Relaxed structures from a DFT study of these cases:
- In in place of one Co atom 0.1 Å below the Co/Si-terminated CoSi(100) surface
- In in place of one Co atom 3.0 Å below the Co/Si-terminated CoSi(100) surface
- In in place of one Co atom 4.3 Å below the Co/Si-terminated CoSi(100) surface

They can include metastable forms, forms that only their symmetry keeps from distorting, and reference structures, such as a clean host or a free molecule. Many lattices were held, and may come from another functional. Learned potentials proposed many of the starting structures, and made any amorphous part.

A slab (39 Co, 1 In and 40 Si atoms), relaxed in rev-vdW-DF2 with the first 24 atoms held:
80
Lattice="8.833 0 0 0 8.833 0 0 0 23.3" pbc="T T F"
Co 3.776 1.568 5.5
Co 8.193 1.568 5.5
Co 3.776 5.985 5.5
Co 8.193 5.985 5.5
Si 2.903 3.722 5.555
Si 7.319 3.722 5.555
Si 2.903 8.139 5.555
Si 7.319 8.139 5.555
Si 1.514 1.514 6.374
Si 5.93 1.514 6.374
Co 0.64 3.776 6.428
Co 5.056 3.776 6.428
Si 1.514 5.93 6.374
Si 5.93 5.93 6.374
Co 0.64 8.193 6.428
Co 5.056 8.193 6.428
Co 2.848 2.848 7.708
Co 7.265 2.848 7.708
Co 2.848 7.265 7.708
Co 7.265 7.265 7.708
Si 3.722 0.695 7.763
Si 8.139 0.695 7.763
Si 3.722 5.111 7.763
Si 8.139 5.111 7.763
Co 1.576 0.633 8.632
Co 5.991 0.631 8.631
Si 0.687 2.894 8.564
Si 5.105 2.892 8.565
Co 1.575 5.047 8.633
Co 5.992 5.049 8.633
Si 0.688 7.307 8.565
Si 5.103 7.309 8.565
Co 3.775 1.554 9.922
Co 8.194 1.556 9.918
Co 3.774 5.972 9.924
Co 8.197 5.968 9.927
Si 2.906 3.711 9.97
Si 7.323 3.712 9.973
Si 2.901 8.125 9.973
Si 7.318 8.124 9.968
Si 1.511 1.508 10.781
Si 5.932 1.506 10.782
Co 0.647 3.767 10.838
Co 5.06 3.761 10.823
Si 1.514 5.914 10.791
Si 5.931 5.922 10.784
Co 0.641 8.172 10.823
Co 5.057 8.178 10.831
Co 2.853 2.847 12.121
Co 7.269 2.838 12.118
Co 2.826 7.242 12.126
Co 7.263 7.255 12.117
Si 3.727 0.672 12.187
Si 8.139 0.67 12.189
Si 3.725 5.097 12.19
Si 8.151 5.086 12.217
Co 1.572 0.634 12.982
Co 5.995 0.652 13.014
Si 0.705 2.883 13.005
Si 5.122 2.895 12.989
Co 5.982 5.081 13.008
Si 0.674 7.299 12.983
Si 5.113 7.314 12.997
Co 1.569 5.008 13.1
Co 3.724 1.578 14.311
Co 8.206 1.599 14.312
Co 3.74 5.992 14.322
Co 8.172 5.955 14.342
Si 7.306 3.73 14.438
Si 2.951 3.742 14.462
Si 7.298 8.146 14.542
Si 2.901 8.177 14.536
Co 5.117 3.777 15.108
Co 0.644 8.198 15.08
Co 5.098 8.209 15.104
Si 1.532 1.448 15.179
Si 5.905 1.582 15.175
Si 5.901 6.01 15.179
Si 1.551 6.144 15.174
In 0.41 3.878 16.486

A slab (39 Co, 1 In and 40 Si atoms), relaxed in rev-vdW-DF2 with the first 24 atoms held:
80
Lattice="8.833 0 0 0 8.833 0 0 0 23.3" pbc="T T F"
Co 3.776 1.568 5.5
Co 8.193 1.568 5.5
Co 3.776 5.985 5.5
Co 8.193 5.985 5.5
Si 2.903 3.722 5.555
Si 7.319 3.722 5.555
Si 2.903 8.139 5.555
Si 7.319 8.139 5.555
Si 1.514 1.514 6.374
Si 5.93 1.514 6.374
Co 0.64 3.776 6.428
Co 5.056 3.776 6.428
Si 1.514 5.93 6.374
Si 5.93 5.93 6.374
Co 0.64 8.193 6.428
Co 5.056 8.193 6.428
Co 2.848 2.848 7.708
Co 7.265 2.848 7.708
Co 2.848 7.265 7.708
Co 7.265 7.265 7.708
Si 3.722 0.695 7.763
Si 8.139 0.695 7.763
Si 3.722 5.111 7.763
Si 8.139 5.111 7.763
Co 1.575 0.631 8.632
Co 5.992 0.63 8.631
Si 0.69 2.891 8.568
Si 5.105 2.894 8.565
Co 1.576 5.048 8.63
Co 5.993 5.048 8.631
Si 0.69 7.309 8.564
Si 5.103 7.31 8.566
Co 3.778 1.557 9.916
Co 8.198 1.552 9.921
Co 3.777 5.974 9.921
Co 8.196 5.968 9.92
Si 2.899 3.706 9.971
Si 7.318 3.705 9.976
Si 2.909 8.141 9.985
Si 7.319 8.124 9.97
Si 1.52 1.492 10.806
Si 5.927 1.505 10.779
Co 0.645 3.751 10.833
Co 5.054 3.755 10.835
Si 1.516 5.92 10.783
Si 5.929 5.915 10.785
Co 0.646 8.174 10.828
Co 5.056 8.184 10.832
Co 2.866 2.825 12.13
Co 7.24 2.828 12.12
Co 7.256 7.246 12.114
Co 2.848 7.261 12.125
Si 8.143 0.664 12.179
Si 3.738 5.094 12.182
Si 8.136 5.073 12.188
Si 3.755 0.712 12.277
Co 5.983 0.644 13.009
Si 5.043 2.832 13.039
Si 0.722 2.866 12.999
Co 5.989 5.046 13.009
Co 1.581 5.06 12.985
Si 0.683 7.307 12.983
Si 5.111 7.314 12.995
Co 1.599 0.652 13.077
Co 8.121 1.559 14.278
Co 3.752 5.957 14.304
Co 8.145 5.965 14.303
Si 2.927 3.702 14.442
Si 7.317 3.734 14.529
Si 2.88 8.086 14.504
Si 7.285 8.131 14.543
Si 5.902 1.604 15.098
Co 0.704 3.757 15.087
Co 5.075 3.765 15.101
Si 1.483 5.984 15.139
Co 0.652 8.168 15.092
Co 5.069 8.202 15.118
Si 5.899 5.996 15.166
Si 1.299 1.545 15.3
In 3.654 0.996 16.747

A slab (39 Co, 1 In and 40 Si atoms), relaxed in rev-vdW-DF2 with the first 24 atoms held:
80
Lattice="8.833 0 0 0 8.833 0 0 0 23.3" pbc="T T F"
Co 3.776 1.568 5.5
Co 8.193 1.568 5.5
Co 3.776 5.985 5.5
Co 8.193 5.985 5.5
Si 2.903 3.722 5.555
Si 7.319 3.722 5.555
Si 2.903 8.139 5.555
Si 7.319 8.139 5.555
Si 1.514 1.514 6.374
Si 5.93 1.514 6.374
Co 0.64 3.776 6.428
Co 5.056 3.776 6.428
Si 1.514 5.93 6.374
Si 5.93 5.93 6.374
Co 0.64 8.193 6.428
Co 5.056 8.193 6.428
Co 2.848 2.848 7.708
Co 7.265 2.848 7.708
Co 2.848 7.265 7.708
Co 7.265 7.265 7.708
Si 3.722 0.695 7.763
Si 8.139 0.695 7.763
Si 3.722 5.111 7.763
Si 8.139 5.111 7.763
Co 1.571 0.623 8.648
Co 5.968 0.656 8.624
Si 0.686 2.892 8.565
Si 5.101 2.89 8.567
Co 5.998 5.033 8.623
Co 1.563 5.051 8.647
Si 0.694 7.295 8.58
Si 5.101 7.305 8.56
Si 7.342 8.158 9.836
Co 3.787 1.549 9.938
Co 8.202 1.563 9.937
Co 3.762 5.972 9.911
Si 2.908 3.712 9.98
Si 7.317 3.708 9.993
Co 8.167 5.978 9.979
Si 2.913 8.136 9.965
Si 5.877 5.87 10.744
Si 1.553 1.508 10.793
Si 5.945 1.493 10.817
Co 0.667 3.736 10.842
Co 5.052 3.745 10.849
Si 1.486 5.919 10.819
Co 0.594 8.192 10.928
Co 5.106 8.151 10.856
Co 2.876 2.862 12.149
Co 2.866 7.264 12.064
Si 3.762 0.716 12.204
Co 7.24 2.864 12.173
Si 3.749 5.112 12.228
Si 8.287 0.914 12.257
Si 8.222 4.905 12.306
In 7.32 7.356 12.363
Co 6.008 5.123 13.024
Co 1.644 0.688 13.064
Co 6.041 0.655 13.073
Si 0.788 2.906 13.101
Si 5.124 2.929 13.051
Co 1.617 5.075 13.08
Si 4.866 7.416 13.139
Si 0.995 7.328 13.228
Co 3.767 1.598 14.356
Co 8.167 1.61 14.425
Co 3.705 6 14.408
Co 8.222 6.037 14.368
Si 2.922 3.757 14.618
Si 7.329 3.79 14.65
Si 2.911 8.242 14.834
Si 7.329 8.278 15.079
Si 5.909 1.625 15.239
Co 0.711 3.802 15.188
Co 5.126 3.823 15.159
Si 5.914 6.04 15.201
Co 5.109 8.236 15.232
Co 0.72 8.25 15.24
Si 1.518 1.615 15.273
Si 1.5 5.989 15.351

A slab (39 Co, 1 In and 40 Si atoms), relaxed in rev-vdW-DF2 with the first 24 atoms held:
80
Lattice="8.833 0 0 0 8.833 0 0 0 23.3" pbc="T T F"
Co 3.776 1.568 5.5
Co 8.193 1.568 5.5
Co 3.776 5.985 5.5
Co 8.193 5.985 5.5
Si 2.903 3.722 5.555
Si 7.319 3.722 5.555
Si 2.903 8.139 5.555
Si 7.319 8.139 5.555
Si 1.514 1.514 6.374
Si 5.93 1.514 6.374
Co 0.64 3.776 6.428
Co 5.056 3.776 6.428
Si 1.514 5.93 6.374
Si 5.93 5.93 6.374
Co 0.64 8.193 6.428
Co 5.056 8.193 6.428
Co 2.848 2.848 7.708
Co 7.265 2.848 7.708
Co 2.848 7.265 7.708
Co 7.265 7.265 7.708
Si 3.722 0.695 7.763
Si 8.139 0.695 7.763
Si 3.722 5.111 7.763
Si 8.139 5.111 7.763
Co 1.574 0.624 8.642
Co 5.997 0.626 8.631
Si 0.687 2.895 8.565
Si 5.108 2.899 8.566
Co 1.569 5.055 8.64
Co 6.002 5.057 8.64
Si 0.683 7.318 8.57
Si 5.107 7.308 8.559
Co 3.788 1.552 9.913
Co 8.201 1.552 9.918
Co 3.793 5.985 9.913
Co 8.187 5.993 9.932
Si 2.91 3.718 9.963
Si 7.318 3.708 9.963
Si 2.909 8.129 9.978
Si 7.286 8.089 10.024
Si 1.512 1.497 10.789
Si 5.934 1.496 10.786
Co 0.634 3.774 10.824
Co 5.062 3.783 10.82
Si 1.504 5.934 10.795
Si 5.993 5.988 10.829
Co 5.083 8.159 10.846
Co 0.596 8.172 10.877
Co 2.843 2.846 12.09
Co 7.248 2.852 12.093
Co 2.828 7.257 12.113
Si 8.102 0.625 12.207
Si 3.751 0.68 12.185
Si 3.727 5.114 12.165
Si 8.112 5.159 12.154
Co 1.609 0.643 13.012
Co 5.992 0.683 12.991
Si 0.702 2.912 12.974
Si 5.108 2.904 12.973
Co 1.592 5.043 13.014
Co 5.996 5.083 12.955
Si 0.672 7.33 13.046
Si 5.299 7.309 12.978
Co 8.186 1.621 14.217
Co 3.755 1.592 14.29
Co 8.188 5.931 14.293
Co 3.741 5.988 14.272
Si 7.302 3.77 14.476
Si 2.975 8.143 14.504
Si 2.894 3.752 14.552
Si 5.944 1.584 15.146
Co 5.106 3.79 15.08
Si 5.913 5.981 15.11
Co 0.809 8.248 15.108
Co 5.145 8.172 15.067
Si 1.568 1.595 15.16
Co 0.652 3.765 15.158
Si 1.484 5.982 15.186
In 7.446 8.169 16.291
Si 8.363 2.235 16.517

A slab (39 Co, 1 In and 40 Si atoms), relaxed in rev-vdW-DF2 with the first 24 atoms held:
80
Lattice="8.833 0 0 0 8.833 0 0 0 23.3" pbc="T T F"
Co 3.776 1.568 5.5
Co 8.193 1.568 5.5
Co 3.776 5.985 5.5
Co 8.193 5.985 5.5
Si 2.903 3.722 5.555
Si 7.319 3.722 5.555
Si 2.903 8.139 5.555
Si 7.319 8.139 5.555
Si 1.514 1.514 6.374
Si 5.93 1.514 6.374
Co 0.64 3.776 6.428
Co 5.056 3.776 6.428
Si 1.514 5.93 6.374
Si 5.93 5.93 6.374
Co 0.64 8.193 6.428
Co 5.056 8.193 6.428
Co 2.848 2.848 7.708
Co 7.265 2.848 7.708
Co 2.848 7.265 7.708
Co 7.265 7.265 7.708
Si 3.722 0.695 7.763
Si 8.139 0.695 7.763
Si 3.722 5.111 7.763
Si 8.139 5.111 7.763
Si 5.097 7.211 8.408
Si 0.688 7.278 8.535
Co 1.544 0.664 8.634
Si 0.693 2.902 8.575
Si 5.081 2.878 8.561
Co 5.984 5.02 8.635
Co 5.993 0.585 8.712
Co 1.591 5.058 8.664
Si 7.521 8.129 9.897
Co 3.773 1.529 9.982
Co 8.204 1.568 9.958
Si 2.888 3.713 10.004
Si 7.376 3.714 9.968
Co 8.23 5.945 9.961
Co 3.83 6.031 9.96
Si 2.69 8.098 9.95
Si 5.985 1.727 10.799
Si 6.055 5.712 10.839
Si 1.508 1.525 10.856
Co 0.651 3.773 10.878
Co 5.003 3.768 10.875
Si 1.531 5.917 10.864
Co 0.64 8.189 10.931
In 5.069 8.158 10.895
Co 7.201 7.26 12.119
Co 2.817 2.899 12.19
Co 7.261 2.904 12.21
Co 2.851 7.317 12.194
Si 8.096 0.7 12.269
Si 3.73 5.149 12.282
Si 8.163 5.111 12.292
Si 3.62 0.794 12.402
Co 1.51 0.693 13.121
Co 5.936 0.674 13.072
Si 0.678 2.937 13.08
Si 5.081 2.932 13.097
Co 1.568 5.111 13.092
Co 5.985 5.091 13.121
Si 0.682 7.346 13.096
Si 5.185 7.28 13.347
Co 8.116 1.616 14.388
Co 3.688 6.007 14.434
Co 8.111 6.055 14.388
Co 3.704 1.628 14.473
Si 2.865 3.785 14.644
Si 7.282 3.785 14.643
Si 2.885 8.208 14.665
Si 7.29 8.234 14.69
Co 0.648 3.839 15.184
Co 5.072 3.82 15.216
Co 0.664 8.249 15.201
Si 1.429 1.636 15.286
Si 5.882 1.634 15.297
Si 1.434 6.048 15.27
Co 5.094 8.259 15.318
Si 5.869 5.993 15.397
